Relaxed structures from a DFT study of Ta(CH3)2(NH3)Cl2 adsorbed on N-terminated ε-TaN(10-11)

They can include metastable forms and reference structures, such as a clean host or a free molecule. Learned potentials proposed many of the starting structures, and made any amorphous part.

A slab (C2Cl2H9N49Ta49), relaxed in rev-vdW-DF2 with the first 56 atoms held:
111
Lattice="10.7408 0 0 0 10.4199 0 0 0 27.5" pbc="T T F"
N 3.712 1.023 6
N 9.083 3.628 6
N 3.712 6.233 6
N 9.083 8.838 6
Ta 5.541 0 6.553
Ta 0.17 2.605 6.553
Ta 5.541 5.21 6.553
Ta 0.17 7.815 6.553
Ta 2.224 0 6.961
N 7.594 0.559 6.961
Ta 7.594 2.605 6.961
N 2.224 3.164 6.961
Ta 2.224 5.21 6.961
N 7.594 5.769 6.961
Ta 7.594 7.815 6.961
N 2.224 8.374 6.961
Ta 9.648 0 7.369
Ta 4.277 2.605 7.369
Ta 9.648 5.21 7.369
Ta 4.277 7.815 7.369
N 0.735 1.023 7.922
N 6.106 3.628 7.922
N 0.735 6.233 7.922
N 6.106 8.838 7.922
N 5.292 1.023 8.447
N 10.662 3.628 8.447
N 5.292 6.233 8.447
N 10.662 8.838 8.447
Ta 7.12 0 9
Ta 1.75 2.605 9
Ta 7.12 5.21 9
Ta 1.75 7.815 9
Ta 3.803 0 9.408
N 9.174 0.559 9.408
Ta 9.174 2.605 9.408
N 3.803 3.164 9.408
Ta 3.803 5.21 9.408
N 9.174 5.769 9.408
Ta 9.174 7.815 9.408
N 3.803 8.374 9.408
Ta 0.486 0 9.816
Ta 5.857 2.605 9.816
Ta 0.486 5.21 9.816
Ta 5.857 7.815 9.816
N 2.315 1.023 10.369
N 7.685 3.628 10.369
N 2.315 6.233 10.369
N 7.685 8.838 10.369
N 6.872 1.023 10.894
N 1.501 3.628 10.894
N 6.872 6.233 10.894
N 1.501 8.838 10.894
Ta 8.7 0 11.447
Ta 3.33 2.605 11.447
Ta 8.7 5.21 11.447
Ta 3.33 7.815 11.447
Ta 0.021 2.594 11.847
Ta 0.021 7.806 11.844
N 5.381 8.379 11.834
N 0.021 0.553 11.853
N 5.384 3.162 11.858
Ta 5.385 5.208 11.87
N 0.012 5.77 11.857
Ta 5.385 10.413 11.852
Ta 2.083 0.003 12.283
Ta 7.444 2.611 12.258
Ta 2.071 5.208 12.268
Ta 7.43 7.804 12.264
N 3.899 1.018 12.824
N 9.277 3.629 12.784
N 3.89 6.243 12.805
N 9.274 8.833 12.785
N 8.43 1.012 13.322
N 3.049 3.588 13.344
N 8.401 6.193 13.342
N 3.009 8.797 13.356
Ta 10.371 0.008 13.934
Ta 5.001 2.604 13.922
Ta 10.342 5.23 13.921
Ta 4.938 7.847 13.889
Ta 6.894 10.411 14.228
N 1.637 0.609 14.309
Ta 1.475 2.607 14.259
N 7.012 3.234 14.305
Ta 6.833 5.239 14.293
N 1.617 5.745 14.296
N 6.989 8.394 14.308
Ta 1.575 7.755 14.47
Ta 9.093 2.644 14.588
Ta 3.703 5.188 14.636
Ta 9.101 7.853 14.588
Ta 3.738 10.359 14.706
N 5.433 0.961 15.113
N 10.685 8.825 15.145
N 10.727 3.582 15.162
N 5.362 6.296 15.303
H 6.759 8.124 16.425
H 3.837 4.172 16.46
Ta 4.101 7.355 16.654
C 3.552 5.162 16.974
Cl 1.613 7.427 16.957
Cl 3.461 9.948 17.102
N 6.107 8.216 17.221
H 5.999 9.216 17.435
H 2.597 4.984 17.478
H 4.364 5.167 17.729
H 6.511 7.766 18.048
C 4.064 7.384 18.906
H 4.879 6.725 19.27
H 3.13 6.994 19.336
H 4.24 8.38 19.343

A slab (C2Cl2H9N49Ta49), relaxed in rev-vdW-DF2 with the first 56 atoms held:
111
Lattice="10.7408 0 0 0 10.4199 0 0 0 27.5" pbc="T T F"
N 3.712 1.023 6
N 9.083 3.628 6
N 3.712 6.233 6
N 9.083 8.838 6
Ta 5.541 0 6.553
Ta 0.17 2.605 6.553
Ta 5.541 5.21 6.553
Ta 0.17 7.815 6.553
Ta 2.224 0 6.961
N 7.594 0.559 6.961
Ta 7.594 2.605 6.961
N 2.224 3.164 6.961
Ta 2.224 5.21 6.961
N 7.594 5.769 6.961
Ta 7.594 7.815 6.961
N 2.224 8.374 6.961
Ta 9.648 0 7.369
Ta 4.277 2.605 7.369
Ta 9.648 5.21 7.369
Ta 4.277 7.815 7.369
N 0.735 1.023 7.922
N 6.106 3.628 7.922
N 0.735 6.233 7.922
N 6.106 8.838 7.922
N 5.292 1.023 8.447
N 10.662 3.628 8.447
N 5.292 6.233 8.447
N 10.662 8.838 8.447
Ta 7.12 0 9
Ta 1.75 2.605 9
Ta 7.12 5.21 9
Ta 1.75 7.815 9
Ta 3.803 0 9.408
N 9.174 0.559 9.408
Ta 9.174 2.605 9.408
N 3.803 3.164 9.408
Ta 3.803 5.21 9.408
N 9.174 5.769 9.408
Ta 9.174 7.815 9.408
N 3.803 8.374 9.408
Ta 0.486 0 9.816
Ta 5.857 2.605 9.816
Ta 0.486 5.21 9.816
Ta 5.857 7.815 9.816
N 2.315 1.023 10.369
N 7.685 3.628 10.369
N 2.315 6.233 10.369
N 7.685 8.838 10.369
N 6.872 1.023 10.894
N 1.501 3.628 10.894
N 6.872 6.233 10.894
N 1.501 8.838 10.894
Ta 8.7 0 11.447
Ta 3.33 2.605 11.447
Ta 8.7 5.21 11.447
Ta 3.33 7.815 11.447
N 5.385 3.172 11.827
Ta 0.018 7.805 11.847
N 0.01 0.552 11.854
Ta 0.025 2.593 11.852
Ta 5.384 5.205 11.86
N 0.018 5.763 11.863
N 5.382 8.37 11.861
Ta 5.389 10.413 11.866
Ta 7.44 2.597 12.255
Ta 2.075 5.215 12.278
Ta 7.436 7.811 12.261
Ta 2.068 10.417 12.264
N 3.899 1.028 12.812
N 9.28 3.624 12.789
N 3.894 6.237 12.819
N 9.269 8.832 12.788
N 8.406 0.986 13.338
N 8.415 6.21 13.329
N 3.044 3.594 13.362
N 3.048 8.823 13.362
Ta 10.325 0.015 13.927
Ta 4.972 2.62 13.881
Ta 10.354 5.231 13.943
Ta 4.983 7.808 13.933
N 1.591 0.583 14.27
Ta 1.496 2.582 14.314
N 7.012 3.182 14.28
Ta 6.887 5.194 14.268
N 1.611 5.835 14.285
Ta 1.48 7.828 14.263
N 6.996 8.397 14.314
Ta 6.869 10.402 14.276
Ta 9.092 2.64 14.59
Ta 9.088 7.848 14.595
Ta 3.655 0.036 14.653
Ta 3.733 5.169 14.661
N 5.386 6.167 15.148
N 10.71 3.585 15.16
N 10.727 8.802 15.16
N 5.429 1.047 15.263
Cl 2.714 4.032 16.65
Ta 4.589 2.155 16.767
H 6.875 3.66 16.86
Cl 3.005 0.181 17.073
H 5.584 4.769 17.363
H 7.074 1.127 17.53
C 5.951 3.735 17.467
H 5.871 10.26 17.747
C 6.055 0.917 17.899
H 6.267 3.581 18.515
N 3.732 2.456 18.943
H 6.071 1.112 18.987
H 2.71 2.422 19.008
H 4.04 3.355 19.325
H 4.111 1.714 19.538

A slab (C2Cl2H9N49Ta49), relaxed in rev-vdW-DF2 with the first 56 atoms held:
111
Lattice="10.7408 0 0 0 10.4199 0 0 0 27.5" pbc="T T F"
N 3.712 1.023 6
N 9.083 3.628 6
N 3.712 6.233 6
N 9.083 8.838 6
Ta 5.541 0 6.553
Ta 0.17 2.605 6.553
Ta 5.541 5.21 6.553
Ta 0.17 7.815 6.553
Ta 2.224 0 6.961
N 7.594 0.559 6.961
Ta 7.594 2.605 6.961
N 2.224 3.164 6.961
Ta 2.224 5.21 6.961
N 7.594 5.769 6.961
Ta 7.594 7.815 6.961
N 2.224 8.374 6.961
Ta 9.648 0 7.369
Ta 4.277 2.605 7.369
Ta 9.648 5.21 7.369
Ta 4.277 7.815 7.369
N 0.735 1.023 7.922
N 6.106 3.628 7.922
N 0.735 6.233 7.922
N 6.106 8.838 7.922
N 5.292 1.023 8.447
N 10.662 3.628 8.447
N 5.292 6.233 8.447
N 10.662 8.838 8.447
Ta 7.12 0 9
Ta 1.75 2.605 9
Ta 7.12 5.21 9
Ta 1.75 7.815 9
Ta 3.803 0 9.408
N 9.174 0.559 9.408
Ta 9.174 2.605 9.408
N 3.803 3.164 9.408
Ta 3.803 5.21 9.408
N 9.174 5.769 9.408
Ta 9.174 7.815 9.408
N 3.803 8.374 9.408
Ta 0.486 0 9.816
Ta 5.857 2.605 9.816
Ta 0.486 5.21 9.816
Ta 5.857 7.815 9.816
N 2.315 1.023 10.369
N 7.685 3.628 10.369
N 2.315 6.233 10.369
N 7.685 8.838 10.369
N 6.872 1.023 10.894
N 1.501 3.628 10.894
N 6.872 6.233 10.894
N 1.501 8.838 10.894
Ta 8.7 0 11.447
Ta 3.33 2.605 11.447
Ta 8.7 5.21 11.447
Ta 3.33 7.815 11.447
Ta 0.022 2.594 11.848
Ta 0.016 7.808 11.835
N 5.382 8.379 11.831
N 0.02 0.553 11.853
N 5.384 3.163 11.86
Ta 5.385 5.209 11.872
N 0.011 5.772 11.855
Ta 5.386 10.412 11.851
Ta 2.081 0.003 12.282
Ta 7.443 2.611 12.259
Ta 2.07 5.208 12.265
Ta 7.432 7.802 12.265
N 3.9 1.018 12.822
N 9.275 3.627 12.783
N 3.889 6.246 12.801
N 9.278 8.833 12.786
N 8.431 1.012 13.326
N 3.049 3.587 13.346
N 8.395 6.188 13.347
N 3.006 8.793 13.362
Ta 10.377 -0.001 13.937
Ta 5.003 2.603 13.925
Ta 10.336 5.233 13.916
Ta 4.938 7.846 13.887
Ta 6.896 10.407 14.227
N 1.637 0.608 14.306
Ta 1.474 2.607 14.256
N 7.011 3.243 14.306
Ta 6.818 5.248 14.304
N 1.613 5.744 14.296
N 6.992 8.39 14.307
Ta 1.626 7.741 14.521
Ta 9.092 2.646 14.588
Ta 3.687 5.196 14.631
Ta 9.117 7.849 14.589
Ta 3.735 10.368 14.697
N 5.433 0.958 15.116
N 10.728 3.585 15.162
N 10.709 8.814 15.151
N 5.333 6.308 15.327
H 3.693 4.172 16.434
H 6.72 8.179 16.405
Ta 4.038 7.364 16.62
H 0.877 6.705 16.698
C 1.628 7.504 16.846
C 3.411 5.168 16.941
Cl 3.393 9.925 17.083
N 6.042 8.28 17.175
H 1.134 8.425 17.166
H 2.407 5.015 17.353
H 5.931 9.278 17.392
H 4.14 5.115 17.77
H 2.162 7.155 17.758
H 6.392 7.825 18.026
Cl 4.117 7.338 19.104

A slab (C2Cl2H9N49Ta49), relaxed in rev-vdW-DF2 with the first 56 atoms held:
111
Lattice="10.7408 0 0 0 10.4199 0 0 0 27.5" pbc="T T F"
N 3.712 1.023 6
N 9.083 3.628 6
N 3.712 6.233 6
N 9.083 8.838 6
Ta 5.541 0 6.553
Ta 0.17 2.605 6.553
Ta 5.541 5.21 6.553
Ta 0.17 7.815 6.553
Ta 2.224 0 6.961
N 7.594 0.559 6.961
Ta 7.594 2.605 6.961
N 2.224 3.164 6.961
Ta 2.224 5.21 6.961
N 7.594 5.769 6.961
Ta 7.594 7.815 6.961
N 2.224 8.374 6.961
Ta 9.648 0 7.369
Ta 4.277 2.605 7.369
Ta 9.648 5.21 7.369
Ta 4.277 7.815 7.369
N 0.735 1.023 7.922
N 6.106 3.628 7.922
N 0.735 6.233 7.922
N 6.106 8.838 7.922
N 5.292 1.023 8.447
N 10.662 3.628 8.447
N 5.292 6.233 8.447
N 10.662 8.838 8.447
Ta 7.12 0 9
Ta 1.75 2.605 9
Ta 7.12 5.21 9
Ta 1.75 7.815 9
Ta 3.803 0 9.408
N 9.174 0.559 9.408
Ta 9.174 2.605 9.408
N 3.803 3.164 9.408
Ta 3.803 5.21 9.408
N 9.174 5.769 9.408
Ta 9.174 7.815 9.408
N 3.803 8.374 9.408
Ta 0.486 0 9.816
Ta 5.857 2.605 9.816
Ta 0.486 5.21 9.816
Ta 5.857 7.815 9.816
N 2.315 1.023 10.369
N 7.685 3.628 10.369
N 2.315 6.233 10.369
N 7.685 8.838 10.369
N 6.872 1.023 10.894
N 1.501 3.628 10.894
N 6.872 6.233 10.894
N 1.501 8.838 10.894
Ta 8.7 0 11.447
Ta 3.33 2.605 11.447
Ta 8.7 5.21 11.447
Ta 3.33 7.815 11.447
Ta 0.017 2.597 11.847
N 5.387 8.384 11.823
N 0.017 0.554 11.864
N 5.382 3.158 11.861
Ta 5.388 5.201 11.864
N 0.011 5.764 11.855
Ta 0.025 7.804 11.852
Ta 5.385 10.417 11.864
Ta 2.073 0.005 12.279
Ta 7.436 2.597 12.262
Ta 2.069 5.206 12.267
Ta 7.443 7.808 12.251
N 3.892 1.027 12.819
N 9.268 3.622 12.789
N 3.901 6.237 12.808
N 9.281 8.834 12.791
N 8.408 0.995 13.336
N 8.411 6.201 13.333
N 3.045 3.611 13.358
N 3.044 8.804 13.356
Ta 10.352 0.022 13.945
Ta 4.979 2.599 13.934
Ta 10.323 5.228 13.928
Ta 4.975 7.826 13.865
N 1.61 0.626 14.289
Ta 1.486 2.621 14.266
N 6.995 3.179 14.312
Ta 6.886 5.183 14.266
N 1.589 5.803 14.274
Ta 1.492 7.799 14.316
N 7.01 8.389 14.272
Ta 6.883 10.4 14.294
Ta 9.09 2.642 14.597
Ta 9.083 7.856 14.596
Ta 3.656 5.26 14.666
Ta 3.734 10.375 14.658
N 5.372 0.963 15.149
N 10.73 3.598 15.162
N 5.446 6.242 15.233
N 10.703 8.799 15.163
H 2.614 4.709 16.414
Cl 2.714 9.192 16.624
Ta 4.574 7.286 16.729
C 3.024 5.618 16.99
H 2.079 6.134 17.24
H 6.988 6.124 17.54
Cl 6.147 9.005 17.457
H 5.733 4.873 17.666
H 3.397 5.091 17.883
C 5.951 5.937 17.864
N 3.814 7.648 18.941
H 5.934 6.094 18.958
H 2.839 7.942 19.053
H 4.413 8.388 19.324
H 3.961 6.807 19.505
